Relaxed structures: InAs/Al0.6875Ga0.3125As0.5Sb0.5 on InP(110)

Each layer is strained to the substrate's lattice, and an alloy is one quasirandom cell.

Bulk Al0.6875Ga0.3125As0.5Sb0.5, strained in its (110) plane (11 Al, 8 As, 5 Ga and 8 Sb atoms), relaxed in r2SCAN+rVV10:
32
Lattice="8.3226 0 0 0 11.77 0 0 0 8.3667" pbc="T T T"
Al 4.164 0.121 0.911
Ga 0.104 5.878 0.939
Al 0.006 0.224 1.047
As 2.028 4.337 1.012
Sb 6.272 4.367 1.025
Al 4.022 5.763 1.041
Sb 2.049 10.343 1.014
Sb 6.282 10.338 1.004
Al 1.977 3.042 3.144
Ga 6.238 8.825 3.137
As 0.045 1.521 3.18
Sb 4.141 1.518 3.164
Sb 0.032 7.307 3.162
Sb 4.12 7.301 3.172
Al 6.368 2.941 3.26
Al 2.077 8.959 3.275
Al 0.094 0.117 5.241
Ga 4.162 5.685 5.233
Al 4.051 0.013 5.347
As 2.051 4.352 5.253
As 6.279 4.359 5.265
Ga 0.008 5.778 5.316
Sb 6.27 10.339 5.264
As 2.035 10.37 5.286
Ga 6.251 2.872 7.225
Al 1.968 8.823 7.206
As 0.025 1.527 7.29
As 4.129 1.546 7.275
Al 2.064 2.95 7.304
As 0.053 7.277 7.276
Sb 4.13 7.297 7.286
Al 6.376 8.692 7.313

A superlattice of the two layers (22 Al, 48 As, 10 Ga, 32 In and 16 Sb atoms), relaxed in r2SCAN:
128
Lattice="8.3226 0 0 0 11.77 0 0 0 34.4081" pbc="T T T"
In 0.002 0.026 1.015
As 2.064 4.249 1.016
As 6.26 4.263 1.001
As 2.062 10.203 0.995
As 6.262 10.201 1.036
In 4.161 11.756 1.007
In 0.012 5.847 1.051
In 4.152 5.783 1.154
In 6.248 2.887 3.239
In 2.077 8.788 3.222
As 4.167 1.337 3.258
As 8.319 1.337 3.282
In 2.077 2.872 3.253
As 4.164 7.245 3.315
As 8.32 7.238 3.268
In 6.246 8.797 3.258
As 2.085 4.289 5.465
As 6.239 4.294 5.455
In 0.002 5.83 5.479
In 4.16 5.84 5.518
As 2.083 10.169 5.456
As 6.24 10.173 5.486
In 0.001 11.707 5.496
In 4.161 11.717 5.48
As 0.002 1.35 7.705
As 4.16 1.353 7.69
In 2.079 2.895 7.687
In 6.244 2.891 7.67
As 0.003 7.227 7.696
As 4.159 7.233 7.727
In 2.079 8.774 7.676
In 6.244 8.768 7.695
As 2.079 4.28 9.917
As 6.244 4.287 9.888
In 0.002 5.829 9.915
In 4.159 5.824 9.934
As 2.079 10.184 9.885
As 6.244 10.185 9.897
In 0.001 11.727 9.93
In 4.161 11.721 9.906
As 4.165 1.339 12.13
In 2.079 2.871 12.131
In 6.244 2.883 12.096
As 4.163 7.246 12.132
As 8.321 7.241 12.123
In 2.078 8.781 12.093
In 6.245 8.79 12.108
As 8.318 1.333 12.167
As 2.083 4.288 14.337
As 6.239 4.302 14.291
In 0.007 5.826 14.332
In 4.154 5.838 14.34
As 2.082 10.177 14.309
As 6.24 10.171 14.335
In 0.003 11.715 14.407
In 4.158 11.723 14.359
In 6.25 2.911 16.499
In 6.252 8.742 16.529
In 2.073 8.786 16.517
As 0.014 1.381 16.627
As 4.145 1.398 16.556
In 2.07 2.968 16.602
As 0.023 7.205 16.565
As 4.141 7.21 16.576
Al 4.039 5.913 18.639
Al 4.163 0.165 18.65
Ga 0.092 5.944 18.655
Al 0.004 0.245 18.796
As 2.054 4.484 18.78
Sb 6.253 4.488 18.788
Sb 2.063 10.41 18.79
Sb 6.265 10.406 18.752
Sb 4.113 7.379 20.838
As 0.049 1.616 20.882
Sb 4.136 1.61 20.872
Al 1.985 3.14 20.871
Sb 0.038 7.39 20.873
Ga 6.234 8.882 20.867
Al 6.361 3.022 20.987
Al 2.082 9.029 21.032
Al 0.094 0.211 22.945
Ga 4.16 5.758 22.91
As 2.048 4.433 22.98
As 6.278 4.437 22.989
Ga 0.006 5.859 23.024
Sb 6.271 10.43 22.973
As 2.033 10.464 23.021
Al 4.051 0.1 23.054
Al 1.968 8.911 24.934
As 0.025 1.611 24.995
As 4.128 1.625 24.987
Al 2.065 3.03 25.022
Ga 6.249 2.954 24.952
As 0.05 7.369 24.982
Sb 4.132 7.385 24.963
Al 6.374 8.787 25.027
Al 4.163 0.2 26.987
Ga 0.104 5.968 27.008
Al 0.004 0.302 27.108
As 2.031 4.431 27.082
Sb 6.271 4.458 27.115
Al 4.024 5.858 27.094
Sb 2.049 10.424 27.114
Sb 6.279 10.415 27.101
As 0.046 1.617 29.22
Sb 4.137 1.612 29.229
Al 1.977 3.139 29.21
Sb 0.039 7.389 29.235
Sb 4.115 7.378 29.242
Ga 6.238 8.894 29.239
Al 6.367 3.03 29.352
Al 2.08 9.042 29.381
Al 0.092 0.202 31.258
As 2.047 4.433 31.328
Ga 4.16 5.76 31.308
Al 4.056 0.091 31.395
As 6.279 4.443 31.369
Ga 0.006 5.872 31.393
Sb 6.273 10.431 31.353
As 2.034 10.457 31.393
As 0.015 1.6 33.284
As 4.143 1.602 33.323
Ga 6.246 2.948 33.332
Al 2.075 2.971 33.336
As 0.03 7.407 33.33
Sb 4.146 7.412 33.328
Al 1.974 8.913 33.332
Al 6.362 8.822 33.436
